Relaxed structures from a DFT study of a neutral N atom on C's site in H-covered 4H-SiC(11-20)

They can include metastable forms and reference structures, such as a clean host or a free molecule. Learned potentials proposed many of the starting structures, and made any amorphous part.

A slab (C63H32NSi64, net moment 1 μB), relaxed in r2SCAN+rVV10 with the first 32 atoms held:
160
Lattice="10.6518 0 0 0 10.0684 0 0 0 27.5" pbc="T T F"
H 2.848 2.021 6
H 8.174 2.021 6
H 1.073 4.538 6
H 6.399 4.538 6
H 4.253 7.055 6
H 9.579 7.055 6
H 0.702 9.572 6
H 6.028 9.572 6
H 0.509 2.25 6.335
H 5.835 2.25 6.335
H 4.06 4.767 6.335
H 9.386 4.767 6.335
H 1.266 7.284 6.335
H 6.592 7.284 6.335
H 3.041 9.801 6.335
H 8.367 9.801 6.335
Si 0 0 7.217
Si 5.326 0 7.217
C 0 1.89 7.217
C 5.326 1.89 7.217
Si 3.551 2.517 7.217
Si 8.877 2.517 7.217
C 3.551 4.407 7.217
C 8.877 4.407 7.217
Si 1.775 5.034 7.217
Si 7.101 5.034 7.217
C 1.775 6.924 7.217
C 7.101 6.924 7.217
Si 3.551 7.551 7.217
Si 8.877 7.551 7.217
C 3.551 9.441 7.217
C 8.877 9.441 7.217
Si 2.653 0.004 8.739
Si 7.98 0.004 8.74
C 2.662 1.895 8.742
C 7.988 1.895 8.743
Si 0.892 2.521 8.739
Si 6.218 2.521 8.739
C 0.891 4.401 8.742
C 6.218 4.402 8.744
Si 4.448 5.038 8.738
Si 9.773 5.038 8.739
C 4.44 6.929 8.741
C 9.765 6.929 8.744
Si 0.883 7.556 8.737
Si 6.21 7.555 8.739
C 0.883 9.436 8.746
C 6.209 9.436 8.745
Si 5.322 0.001 10.28
Si 10.646 0.002 10.281
C -0.001 1.893 10.275
C 5.327 1.894 10.275
Si 3.553 2.519 10.277
Si 8.878 2.518 10.279
C 3.555 4.405 10.273
C 8.88 4.405 10.276
Si 1.779 5.035 10.275
Si 7.106 5.035 10.278
C 1.776 6.928 10.268
C 7.102 6.928 10.275
Si 3.55 7.553 10.275
Si 8.874 7.553 10.281
C 3.546 9.44 10.276
C 8.872 9.439 10.278
Si 2.659 0.002 11.814
Si 7.988 0 11.818
C 2.662 1.894 11.812
C 7.989 1.894 11.817
Si 0.886 2.514 11.814
Si 6.214 2.517 11.814
C 0.888 4.402 11.809
C 6.216 4.405 11.814
Si 4.441 5.035 11.811
Si 9.766 5.035 11.815
C 4.443 6.929 11.809
C 9.766 6.929 11.818
Si 0.888 7.553 11.803
Si 6.219 7.551 11.816
C 0.884 9.44 11.818
C 6.212 9.438 11.817
Si 3.548 2.518 13.349
C 3.551 4.406 13.347
Si 1.775 5.039 13.338
C 1.774 6.932 13.329
Si 3.553 7.552 13.342
Si 5.321 0.001 13.352
C 0 1.889 13.358
C 5.323 1.894 13.351
Si 8.875 2.516 13.356
C 8.879 4.404 13.355
Si 7.104 5.033 13.352
C 7.112 6.927 13.357
Si 8.888 7.551 13.365
C 3.545 9.44 13.353
C 8.874 9.437 13.36
Si 10.651 10.06 13.364
Si 2.651 0.003 14.89
Si 7.981 0.003 14.897
C 2.657 1.896 14.885
C 7.986 1.897 14.894
Si 0.885 2.525 14.891
Si 6.209 2.516 14.89
C 0.889 4.416 14.878
C 6.215 4.404 14.888
Si 4.444 5.041 14.88
Si 9.764 5.035 14.896
C 4.446 6.935 14.878
C 9.785 6.927 14.918
Si 0.911 7.534 14.885
Si 6.216 7.554 14.888
C 0.887 9.419 14.913
C 6.203 9.441 14.892
N 1.87 6.863 16.216
Si 10.639 0 16.447
C 5.307 1.887 16.424
C 10.649 1.904 16.433
Si 3.544 2.531 16.416
Si 8.877 2.527 16.432
C 3.545 4.417 16.413
C 8.875 4.411 16.436
Si 7.104 5.04 16.426
Si 1.794 5.091 16.378
C 7.098 6.929 16.433
Si 3.503 7.537 16.39
Si 8.877 7.564 16.448
C 3.508 9.418 16.433
C 8.868 9.442 16.434
Si 5.294 10.062 16.425
C 2.639 1.901 17.927
C 7.957 1.885 17.934
Si 6.204 2.524 17.946
Si 0.905 2.591 17.933
C 6.175 4.389 17.923
C 0.889 4.471 17.884
Si 4.426 5.045 17.945
C 4.393 6.915 17.906
Si 6.158 7.556 17.935
C 6.214 9.417 17.926
Si 2.629 0.018 17.963
Si 7.964 0.011 17.955
Si 9.778 5.068 17.956
C 9.673 6.937 18.023
C 0.851 9.515 18.014
Si 0.571 7.782 18.683
H 0.399 0.059 18.811
H 3.159 2.265 18.821
H 8.458 2.254 18.836
H 6.687 4.729 18.833
H 1.401 4.825 18.79
H 8.931 7.149 18.806
H 3.887 7.288 18.805
H 5.701 9.765 18.833
H 5.515 2.057 19.186
H 0.205 2.196 19.192
H 9.137 4.52 19.188
H 3.744 4.571 19.183
H 6.794 7.073 19.197
H 3.34 9.635 19.194
H 8.649 9.61 19.195
H 0.371 7.943 20.163

A slab (C63H32NSi64, net moment 1 μB), relaxed in r2SCAN+rVV10 with the first 32 atoms held:
160
Lattice="10.6518 0 0 0 10.0684 0 0 0 27.5" pbc="T T F"
H 2.848 2.021 6
H 8.174 2.021 6
H 1.073 4.538 6
H 6.399 4.538 6
H 4.253 7.055 6
H 9.579 7.055 6
H 0.702 9.572 6
H 6.028 9.572 6
H 0.509 2.25 6.335
H 5.835 2.25 6.335
H 4.06 4.767 6.335
H 9.386 4.767 6.335
H 1.266 7.284 6.335
H 6.592 7.284 6.335
H 3.041 9.801 6.335
H 8.367 9.801 6.335
Si 0 0 7.217
Si 5.326 0 7.217
C 0 1.89 7.217
C 5.326 1.89 7.217
Si 3.551 2.517 7.217
Si 8.877 2.517 7.217
C 3.551 4.407 7.217
C 8.877 4.407 7.217
Si 1.775 5.034 7.217
Si 7.101 5.034 7.217
C 1.775 6.924 7.217
C 7.101 6.924 7.217
Si 3.551 7.551 7.217
Si 8.877 7.551 7.217
C 3.551 9.441 7.217
C 8.877 9.441 7.217
Si 2.655 0.004 8.738
Si 7.979 0 8.738
C 2.662 1.895 8.743
C 7.988 1.894 8.742
Si 0.892 2.52 8.738
Si 6.219 2.52 8.737
C 0.892 4.401 8.744
C 6.218 4.402 8.744
Si 4.448 5.041 8.738
Si 9.774 5.04 8.738
C 4.438 6.93 8.748
C 9.766 6.929 8.743
Si 0.882 7.556 8.738
Si 6.209 7.558 8.738
C 0.884 9.437 8.745
C 6.21 9.436 8.742
Si 5.322 0.001 10.273
Si 10.644 0.001 10.281
C 0 1.894 10.275
C 5.326 1.894 10.273
Si 3.553 2.516 10.277
Si 8.879 2.518 10.276
C 3.554 4.405 10.277
C 8.881 4.406 10.275
Si 1.778 5.036 10.276
Si 7.107 5.037 10.274
C 1.773 6.926 10.276
C 7.101 6.929 10.275
Si 3.542 7.56 10.287
Si 8.875 7.556 10.277
C 3.549 9.442 10.274
C 8.872 9.439 10.274
Si 7.992 0.002 11.81
C 2.664 1.891 11.816
C 7.988 1.895 11.812
Si 0.887 2.514 11.812
Si 6.215 2.514 11.806
C 0.889 4.404 11.815
C 6.215 4.401 11.81
Si 4.446 5.034 11.806
Si 9.764 5.04 11.811
C 4.447 6.924 11.827
C 9.762 6.932 11.82
Si 0.894 7.559 11.812
Si 6.215 7.557 11.805
C 0.884 9.441 11.815
C 6.21 9.442 11.815
Si 2.661 10.051 11.812
Si 10.644 0.002 13.342
C 5.325 1.898 13.349
Si 3.551 2.517 13.349
Si 8.872 2.513 13.348
Si 1.768 5.033 13.349
Si 7.102 5.033 13.339
C 7.083 6.922 13.348
Si 3.528 7.569 13.309
C 8.873 9.441 13.349
Si 5.319 0.006 13.355
C 10.649 1.895 13.351
C 3.554 4.423 13.355
C 8.874 4.404 13.351
C 1.782 6.924 13.363
Si 8.866 7.561 13.36
C 3.555 9.43 13.36
Si 2.668 0.005 14.882
C 2.662 1.898 14.885
C 7.982 1.89 14.888
Si 0.883 2.514 14.884
Si 6.211 2.517 14.884
C 0.886 4.401 14.885
C 6.209 4.424 14.887
Si 4.441 5.024 14.883
Si 9.763 5.037 14.884
N 4.438 6.925 14.885
C 9.764 6.927 14.885
Si 0.88 7.557 14.88
Si 6.262 7.57 14.884
C 0.886 9.442 14.885
C 6.198 9.431 14.885
Si 7.984 10.047 14.886
Si 5.316 0.007 16.409
Si 10.642 0.004 16.421
C 5.322 1.895 16.424
C 10.647 1.892 16.425
Si 3.558 2.523 16.412
Si 8.877 2.519 16.42
C 3.555 4.421 16.416
C 8.874 4.403 16.426
Si 1.775 5.035 16.412
Si 7.108 5.035 16.428
C 1.792 6.922 16.403
C 7.092 6.921 16.428
Si 3.536 7.566 16.424
Si 8.866 7.566 16.405
C 3.556 9.424 16.414
C 8.875 9.442 16.432
Si 2.661 0.002 17.941
C 2.65 1.883 17.92
C 7.97 1.888 17.933
Si 0.895 2.522 17.942
Si 6.218 2.52 17.949
C 0.867 4.386 17.919
C 6.187 4.383 17.928
Si 4.448 5.05 17.946
Si 9.772 5.052 17.945
C 4.469 6.919 17.897
C 9.789 6.923 17.914
Si 0.894 7.56 17.932
Si 6.214 7.568 17.947
C 0.915 9.42 17.919
C 6.237 9.427 17.92
Si 7.987 0.016 17.952
H 3.159 2.244 18.822
H 8.479 2.261 18.83
H 1.379 4.736 18.825
H 6.7 4.732 18.834
H 3.939 7.302 18.778
H 9.296 7.301 18.818
H 0.405 9.759 18.83
H 5.723 9.773 18.827
H 0.213 2.057 19.187
H 5.524 2.052 19.187
H 3.747 4.601 19.183
H 9.089 4.59 19.189
H 1.584 7.083 19.168
H 6.892 7.095 19.191
H 3.358 9.621 19.182
H 8.664 9.614 19.197

A slab (C63H32NSi64, net moment 1 μB), relaxed in r2SCAN+rVV10 with the first 32 atoms held:
160
Lattice="10.6518 0 0 0 10.0684 0 0 0 27.5" pbc="T T F"
H 2.848 2.021 6
H 8.174 2.021 6
H 1.073 4.538 6
H 6.399 4.538 6
H 4.253 7.055 6
H 9.579 7.055 6
H 0.702 9.572 6
H 6.028 9.572 6
H 0.509 2.25 6.335
H 5.835 2.25 6.335
H 4.06 4.767 6.335
H 9.386 4.767 6.335
H 1.266 7.284 6.335
H 6.592 7.284 6.335
H 3.041 9.801 6.335
H 8.367 9.801 6.335
Si 0 0 7.217
Si 5.326 0 7.217
C 0 1.89 7.217
C 5.326 1.89 7.217
Si 3.551 2.517 7.217
Si 8.877 2.517 7.217
C 3.551 4.407 7.217
C 8.877 4.407 7.217
Si 1.775 5.034 7.217
Si 7.101 5.034 7.217
C 1.775 6.924 7.217
C 7.101 6.924 7.217
Si 3.551 7.551 7.217
Si 8.877 7.551 7.217
C 3.551 9.441 7.217
C 8.877 9.441 7.217
Si 2.653 0.005 8.738
Si 7.979 0.005 8.737
C 2.662 1.896 8.743
C 7.987 1.894 8.742
Si 0.892 2.523 8.738
Si 6.219 2.523 8.738
C 0.892 4.402 8.743
C 6.218 4.403 8.749
Si 4.447 5.039 8.738
Si 9.774 5.036 8.738
C 4.44 6.929 8.742
C 9.765 6.928 8.743
Si 0.883 7.555 8.738
Si 6.209 7.555 8.738
C 0.883 9.436 8.744
C 6.21 9.435 8.744
Si 5.321 0.002 10.275
Si 10.648 0.003 10.276
C 0 1.894 10.274
C 5.326 1.893 10.273
Si 3.554 2.522 10.281
Si 8.879 2.52 10.275
C 3.552 4.407 10.272
C 8.881 4.404 10.275
Si 1.778 5.036 10.276
Si 7.111 5.038 10.287
C 1.775 6.928 10.274
C 7.101 6.929 10.275
Si 3.548 7.552 10.275
Si 8.874 7.555 10.278
C 3.547 9.439 10.275
C 8.873 9.441 10.274
Si 2.66 0.002 11.81
Si 7.987 0.003 11.809
C 2.66 1.894 11.813
C 7.986 1.897 11.813
Si 0.886 2.519 11.81
Si 6.207 2.52 11.807
C 0.89 4.407 11.817
C 6.212 4.403 11.826
Si 4.438 5.025 11.807
Si 9.757 5.038 11.812
C 4.439 6.923 11.812
C 9.765 6.929 11.814
Si 0.889 7.552 11.81
Si 6.212 7.552 11.808
C 0.886 9.438 11.812
C 6.211 9.44 11.815
Si 5.324 0.006 13.346
Si 10.65 0.002 13.345
C 10.65 1.893 13.346
Si 3.549 2.521 13.341
Si 8.881 2.521 13.349
Si 7.122 5.048 13.315
C 1.78 6.93 13.348
Si 3.552 7.553 13.344
Si 8.88 7.553 13.347
C 5.327 1.908 13.354
C 3.565 4.403 13.353
C 8.867 4.403 13.357
Si 1.784 5.04 13.354
C 7.097 6.92 13.357
C 3.552 9.44 13.351
C 8.872 9.441 13.351
Si 2.659 0.004 14.883
Si 7.984 0.008 14.882
C 2.66 1.898 14.884
C 7.976 1.911 14.884
Si 0.879 2.521 14.881
Si 6.21 2.494 14.879
C 0.892 4.406 14.882
N 6.214 4.403 14.881
Si 4.402 5.047 14.883
Si 9.77 5.026 14.879
C 4.45 6.92 14.886
C 9.769 6.925 14.884
Si 0.892 7.554 14.883
Si 6.213 7.563 14.879
C 0.885 9.441 14.884
C 6.211 9.444 14.883
Si 5.319 0.008 16.413
Si 10.644 0.004 16.416
C 5.322 1.907 16.413
C 10.645 1.892 16.423
Si 3.549 2.524 16.418
Si 8.883 2.527 16.41
C 3.561 4.402 16.421
C 8.861 4.406 16.409
Si 1.785 5.042 16.405
Si 7.119 5.049 16.417
C 1.782 6.928 16.424
C 7.1 6.918 16.407
Si 3.546 7.56 16.419
Si 8.876 7.559 16.41
C 3.552 9.442 16.423
C 8.871 9.441 16.421
Si 2.655 0.018 17.946
Si 7.983 0.018 17.945
C 2.641 1.891 17.927
C 7.967 1.891 17.921
Si 0.887 2.528 17.94
Si 6.215 2.527 17.936
C 0.855 4.391 17.909
C 6.184 4.387 17.885
Si 4.441 5.047 17.944
Si 9.757 5.053 17.937
C 4.458 6.919 17.927
C 9.779 6.924 17.922
Si 0.882 7.56 17.942
Si 6.209 7.558 17.936
C 0.911 9.422 17.92
C 6.239 9.422 17.914
H 3.145 2.261 18.826
H 8.474 2.262 18.819
H 1.358 4.744 18.82
H 6.721 4.747 18.773
H 3.953 7.291 18.826
H 9.272 7.295 18.821
H 0.398 9.771 18.827
H 5.722 9.759 18.823
H 0.2 2.064 19.183
H 5.518 2.072 19.175
H 3.763 4.581 19.189
H 9.072 4.582 19.176
H 1.566 7.089 19.185
H 6.908 7.089 19.17
H 3.342 9.623 19.188
H 8.669 9.625 19.187

A slab (C63H32NSi64, net moment 1 μB), relaxed in r2SCAN+rVV10 with the first 32 atoms held:
160
Lattice="10.6518 0 0 0 10.0684 0 0 0 27.5" pbc="T T F"
H 2.848 2.021 6
H 8.174 2.021 6
H 1.073 4.538 6
H 6.399 4.538 6
H 4.253 7.055 6
H 9.579 7.055 6
H 0.702 9.572 6
H 6.028 9.572 6
H 0.509 2.25 6.335
H 5.835 2.25 6.335
H 4.06 4.767 6.335
H 9.386 4.767 6.335
H 1.266 7.284 6.335
H 6.592 7.284 6.335
H 3.041 9.801 6.335
H 8.367 9.801 6.335
Si 0 0 7.217
Si 5.326 0 7.217
C 0 1.89 7.217
C 5.326 1.89 7.217
Si 3.551 2.517 7.217
Si 8.877 2.517 7.217
C 3.551 4.407 7.217
C 8.877 4.407 7.217
Si 1.775 5.034 7.217
Si 7.101 5.034 7.217
C 1.775 6.924 7.217
C 7.101 6.924 7.217
Si 3.551 7.551 7.217
Si 8.877 7.551 7.217
C 3.551 9.441 7.217
C 8.877 9.441 7.217
Si 2.653 0.004 8.736
Si 7.977 0.004 8.742
C 2.661 1.895 8.741
C 7.988 1.895 8.742
Si 0.892 2.518 8.74
Si 6.219 2.52 8.738
C 0.891 4.401 8.746
C 6.218 4.402 8.744
Si 4.449 5.039 8.736
Si 9.772 5.039 8.738
C 4.439 6.929 8.743
C 9.764 6.927 8.743
Si 0.878 7.56 8.745
Si 6.21 7.558 8.739
C 0.885 9.438 8.742
C 6.208 9.436 8.742
Si 5.325 0.002 10.276
C 0.002 1.89 10.279
C 5.325 1.894 10.273
Si 3.554 2.516 10.273
Si 8.878 2.516 10.278
C 3.554 4.402 10.272
C 8.88 4.405 10.276
Si 1.784 5.034 10.272
Si 7.104 5.039 10.277
C 1.782 6.924 10.286
C 7.099 6.93 10.28
Si 3.55 7.559 10.271
Si 8.881 7.559 10.279
C 3.545 9.443 10.277
C 8.87 9.441 10.276
Si 10.647 10.051 10.278
Si 2.655 0.006 11.82
Si 7.981 0.003 11.808
C 2.662 1.899 11.812
C 7.986 1.895 11.813
Si 0.888 2.517 11.814
Si 6.21 2.514 11.812
C 0.891 4.423 11.817
C 6.211 4.404 11.813
Si 4.439 5.034 11.804
Si 9.757 5.034 11.814
C 4.419 6.924 11.81
C 9.77 6.925 11.826
Si 0.865 7.567 11.775
Si 6.203 7.561 11.821
C 0.891 9.428 11.821
C 6.209 9.441 11.81
Si 0.007 0.005 13.348
C 10.651 1.897 13.349
Si 3.546 2.517 13.349
Si 8.871 2.515 13.349
C 3.544 4.424 13.35
C 8.874 4.402 13.349
Si 1.775 5.025 13.346
Si 7.098 5.036 13.348
N 1.773 6.924 13.346
C 7.1 6.927 13.348
Si 3.593 7.569 13.348
Si 8.869 7.558 13.347
C 3.535 9.431 13.35
C 8.875 9.443 13.349
Si 5.321 10.048 13.349
C 5.318 1.89 13.351
Si 2.656 0.006 14.877
Si 7.984 0.004 14.888
C 2.663 1.899 14.888
C 7.986 1.896 14.886
Si 0.89 2.519 14.881
Si 6.211 2.515 14.886
C 0.892 4.424 14.878
C 6.211 4.405 14.884
Si 4.44 5.036 14.893
Si 9.759 5.036 14.881
C 4.421 6.925 14.887
C 9.774 6.927 14.868
Si 0.873 7.564 14.904
Si 6.205 7.562 14.871
C 0.891 9.428 14.875
C 6.211 9.443 14.889
Si 5.323 0.005 16.424
C -0.001 1.89 16.418
C 5.323 1.893 16.427
Si 3.557 2.522 16.426
Si 8.881 2.522 16.418
C 3.553 4.403 16.428
C 8.878 4.406 16.42
Si 1.788 5.037 16.421
Si 7.107 5.041 16.418
C 1.787 6.924 16.4
C 7.106 6.928 16.413
Si 3.55 7.565 16.422
Si 8.878 7.564 16.413
C 3.55 9.444 16.423
C 8.877 9.441 16.423
Si 10.646 10.06 16.416
Si 7.985 0.016 17.946
C 2.645 1.888 17.932
C 7.974 1.889 17.928
Si 0.892 2.523 17.941
Si 6.221 2.527 17.946
C 0.863 4.388 17.917
C 6.191 4.39 17.922
Si 9.77 5.051 17.944
C 4.46 6.925 17.927
C 9.785 6.921 17.921
Si 0.883 7.563 17.925
Si 6.217 7.56 17.939
C 0.917 9.423 17.921
C 6.241 9.421 17.926
Si 2.662 0.016 17.951
Si 4.447 5.053 17.951
H 3.15 2.26 18.831
H 8.481 2.258 18.827
H 1.377 4.733 18.824
H 6.705 4.738 18.828
H 3.96 7.3 18.828
H 9.282 7.295 18.82
H 0.399 9.763 18.828
H 5.729 9.76 18.836
H 0.198 2.059 19.18
H 5.533 2.06 19.187
H 3.758 4.59 19.191
H 9.084 4.585 19.184
H 1.589 7.08 19.152
H 6.907 7.084 19.175
H 3.35 9.619 19.19
H 8.675 9.625 19.189

A slab (C63H32NSi64, net moment 1 μB), relaxed in r2SCAN+rVV10 with the first 32 atoms held:
160
Lattice="10.6518 0 0 0 10.0684 0 0 0 27.5" pbc="T T F"
H 2.848 2.021 6
H 8.174 2.021 6
H 1.073 4.538 6
H 6.399 4.538 6
H 4.253 7.055 6
H 9.579 7.055 6
H 0.702 9.572 6
H 6.028 9.572 6
H 0.509 2.25 6.335
H 5.835 2.25 6.335
H 4.06 4.767 6.335
H 9.386 4.767 6.335
H 1.266 7.284 6.335
H 6.592 7.284 6.335
H 3.041 9.801 6.335
H 8.367 9.801 6.335
Si 0 0 7.217
Si 5.326 0 7.217
C 0 1.89 7.217
C 5.326 1.89 7.217
Si 3.551 2.517 7.217
Si 8.877 2.517 7.217
C 3.551 4.407 7.217
C 8.877 4.407 7.217
Si 1.775 5.034 7.217
Si 7.101 5.034 7.217
C 1.775 6.924 7.217
C 7.101 6.924 7.217
Si 3.551 7.551 7.217
Si 8.877 7.551 7.217
C 3.551 9.441 7.217
C 8.877 9.441 7.217
Si 2.653 0.004 8.738
Si 7.98 0.005 8.738
C 2.662 1.893 8.741
C 7.988 1.895 8.742
Si 0.893 2.523 8.741
Si 6.219 2.521 8.737
C 0.89 4.403 8.741
C 6.218 4.4 8.743
Si 4.452 5.04 8.745
Si 9.772 5.039 8.738
C 4.439 6.929 8.743
C 9.765 6.929 8.742
Si 0.883 7.554 8.737
Si 6.209 7.556 8.739
C 0.884 9.435 8.744
C 6.21 9.436 8.744
Si 5.322 0.002 10.275
Si 10.647 0.002 10.275
C 5.325 1.895 10.275
C 10.65 1.893 10.274
Si 3.548 2.52 10.273
Si 8.878 2.52 10.276
C 3.552 4.403 10.287
C 8.881 4.407 10.279
Si 1.778 5.026 10.272
Si 7.097 5.038 10.277
C 1.776 6.922 10.273
C 7.101 6.928 10.275
Si 3.547 7.552 10.274
Si 8.875 7.553 10.275
C 3.547 9.44 10.277
C 8.873 9.438 10.274
Si 2.662 0.006 11.811
Si 7.987 0.002 11.81
C 2.667 1.908 11.817
C 7.988 1.892 11.809
Si 0.888 2.519 11.803
Si 6.219 2.52 11.812
C 0.904 4.402 11.814
C 6.204 4.403 11.819
Si 4.458 5.046 11.781
Si 9.774 5.039 11.82
C 4.434 6.919 11.82
C 9.768 6.929 11.81
Si 0.889 7.551 11.807
Si 6.216 7.551 11.811
C 0.89 9.44 11.812
C 6.209 9.439 11.813
Si 5.323 0.005 13.345
Si 10.65 0.002 13.346
C -0.001 1.896 13.346
C 5.316 1.908 13.346
Si 3.55 2.494 13.345
Si 8.87 2.519 13.345
N 3.553 4.402 13.346
C 8.88 4.403 13.347
Si 1.743 5.045 13.346
Si 7.106 5.024 13.345
C 1.788 6.919 13.347
C 7.105 6.922 13.346
Si 3.551 7.561 13.345
Si 8.881 7.552 13.346
C 3.55 9.442 13.347
C 8.875 9.439 13.348
Si 2.662 0.007 14.88
Si 7.987 0.003 14.883
C 2.666 1.91 14.875
C 7.988 1.894 14.884
Si 0.887 2.519 14.885
Si 6.219 2.521 14.877
C 0.903 4.402 14.879
C 6.201 4.405 14.872
Si 4.453 5.046 14.9
Si 9.773 5.04 14.872
C 4.433 6.92 14.872
C 9.768 6.931 14.884
Si 0.888 7.553 14.884
Si 6.216 7.551 14.879
C 0.89 9.441 14.881
C 6.209 9.44 14.88
Si 5.321 0.004 16.416
Si 10.645 0.004 16.417
C 5.322 1.893 16.416
C 10.648 1.892 16.419
Si 3.553 2.524 16.416
Si 8.88 2.525 16.415
C 3.548 4.403 16.4
C 8.876 4.407 16.414
Si 1.779 5.032 16.418
Si 7.101 5.04 16.412
C 1.778 6.923 16.422
C 7.104 6.927 16.417
Si 3.543 7.558 16.415
Si 8.873 7.559 16.417
C 3.55 9.441 16.417
C 8.876 9.439 16.422
Si 2.657 0.015 17.943
Si 7.985 0.017 17.945
C 2.646 1.888 17.923
C 7.971 1.889 17.925
Si 0.894 2.527 17.938
Si 6.217 2.523 17.939
C 0.859 4.39 17.92
C 6.187 4.385 17.915
Si 9.764 5.05 17.942
Si 4.446 5.051 17.927
C 4.456 6.921 17.918
C 9.78 6.922 17.926
Si 0.881 7.559 17.943
Si 6.208 7.561 17.937
C 0.913 9.421 17.919
C 6.239 9.423 17.919
H 3.155 2.256 18.821
H 8.476 2.261 18.824
H 1.369 4.739 18.827
H 6.697 4.732 18.823
H 3.947 7.287 18.818
H 9.275 7.292 18.826
H 0.4 9.768 18.826
H 5.725 9.769 18.825
H 0.206 2.057 19.179
H 5.525 2.055 19.177
H 3.741 4.583 19.158
H 9.075 4.584 19.181
H 1.571 7.091 19.183
H 6.896 7.089 19.177
H 3.348 9.618 19.182
H 8.67 9.621 19.186

A slab (C63H32NSi64, net moment 1 μB), relaxed in r2SCAN+rVV10 with the first 32 atoms held:
160
Lattice="10.6518 0 0 0 10.0684 0 0 0 27.5" pbc="T T F"
H 2.848 2.021 6
H 8.174 2.021 6
H 1.073 4.538 6
H 6.399 4.538 6
H 4.253 7.055 6
H 9.579 7.055 6
H 0.702 9.572 6
H 6.028 9.572 6
H 0.509 2.25 6.335
H 5.835 2.25 6.335
H 4.06 4.767 6.335
H 9.386 4.767 6.335
H 1.266 7.284 6.335
H 6.592 7.284 6.335
H 3.041 9.801 6.335
H 8.367 9.801 6.335
Si 0 0 7.217
Si 5.326 0 7.217
C 0 1.89 7.217
C 5.326 1.89 7.217
Si 3.551 2.517 7.217
Si 8.877 2.517 7.217
C 3.551 4.407 7.217
C 8.877 4.407 7.217
Si 1.775 5.034 7.217
Si 7.101 5.034 7.217
C 1.775 6.924 7.217
C 7.101 6.924 7.217
Si 3.551 7.551 7.217
Si 8.877 7.551 7.217
C 3.551 9.441 7.217
C 8.877 9.441 7.217
Si 7.981 0.005 8.738
C 2.664 1.893 8.745
C 7.987 1.895 8.74
Si 0.891 2.518 8.74
Si 6.219 2.518 8.736
C 0.892 4.402 8.745
C 6.217 4.399 8.742
Si 4.452 5.037 8.734
Si 9.772 5.041 8.739
C 9.763 6.931 8.747
Si 0.887 7.561 8.74
Si 6.21 7.562 8.734
C 0.882 9.437 8.744
C 6.207 9.44 8.746
Si 2.652 10.06 8.74
C 4.445 6.926 8.753
Si 5.315 0.005 10.287
Si 10.643 0.002 10.274
C 5.324 1.897 10.273
C 10.649 1.895 10.273
Si 3.553 2.519 10.28
Si 8.875 2.515 10.277
C 3.556 4.424 10.278
C 8.876 4.405 10.274
Si 1.771 5.035 10.279
Si 7.104 5.034 10.27
C 1.783 6.925 10.286
C 7.082 6.923 10.271
Si 3.532 7.564 10.25
Si 8.865 7.562 10.288
C 3.55 9.427 10.281
C 8.87 9.443 10.271
Si 2.668 0.005 11.811
C 2.661 1.898 11.81
C 7.981 1.89 11.811
Si 0.882 2.515 11.811
Si 6.209 2.517 11.812
C 0.885 4.401 11.81
C 6.207 4.424 11.811
Si 4.438 5.025 11.811
Si 9.762 5.037 11.812
N 4.436 6.925 11.806
C 9.762 6.928 11.81
Si 0.879 7.557 11.81
Si 6.254 7.569 11.811
C 0.885 9.443 11.81
C 6.197 9.43 11.811
Si 7.982 10.048 11.812
Si 5.319 0.006 13.341
C 5.324 1.898 13.349
C 10.648 1.896 13.347
Si 3.551 2.518 13.345
Si 8.872 2.514 13.349
C 3.553 4.424 13.341
C 8.873 4.405 13.347
Si 1.767 5.035 13.344
C 1.781 6.925 13.331
C 7.083 6.924 13.349
Si 8.867 7.561 13.337
C 3.554 9.429 13.338
Si 10.645 0.003 13.352
Si 7.101 5.034 13.356
Si 3.529 7.568 13.379
C 8.873 9.442 13.351
Si 7.992 0.004 14.888
C 2.665 1.892 14.879
C 7.988 1.896 14.887
Si 0.887 2.516 14.884
Si 6.215 2.516 14.89
C 0.889 4.406 14.881
C 6.215 4.403 14.886
Si 4.445 5.036 14.888
Si 9.764 5.041 14.885
C 4.447 6.926 14.866
C 9.764 6.933 14.876
Si 0.895 7.56 14.88
Si 6.216 7.558 14.889
C 0.884 9.442 14.881
C 6.211 9.444 14.882
Si 2.661 10.053 14.882
Si 5.32 0.005 16.422
Si 10.644 0.004 16.415
C 5.323 1.893 16.424
C 10.65 1.893 16.422
Si 3.555 2.521 16.417
Si 8.882 2.524 16.421
C 3.551 4.405 16.418
C 8.878 4.406 16.424
Si 1.781 5.039 16.417
Si 7.109 5.039 16.421
C 1.779 6.925 16.417
C 7.107 6.928 16.42
Si 3.542 7.565 16.402
Si 8.875 7.561 16.418
C 3.553 9.442 16.423
C 8.876 9.439 16.427
Si 2.661 0.016 17.947
C 2.646 1.889 17.926
C 7.972 1.888 17.929
Si 0.893 2.525 17.944
Si 6.219 2.526 17.946
C 0.864 4.388 17.919
C 6.188 4.389 17.921
Si 4.444 5.053 17.943
Si 9.772 5.052 17.947
C 4.458 6.924 17.912
C 9.786 6.923 17.925
Si 0.886 7.561 17.94
Si 6.21 7.562 17.941
C 0.915 9.423 17.919
C 6.239 9.423 17.924
Si 7.985 0.013 17.951
H 3.155 2.26 18.823
H 8.478 2.259 18.828
H 1.379 4.737 18.824
H 6.7 4.738 18.828
H 3.943 7.299 18.805
H 9.28 7.296 18.824
H 0.401 9.768 18.827
H 5.726 9.767 18.832
H 0.204 2.057 19.184
H 5.528 2.058 19.185
H 3.752 4.591 19.181
H 9.085 4.587 19.187
H 1.579 7.092 19.178
H 6.894 7.087 19.182
H 3.346 9.62 19.188
H 8.673 9.623 19.193
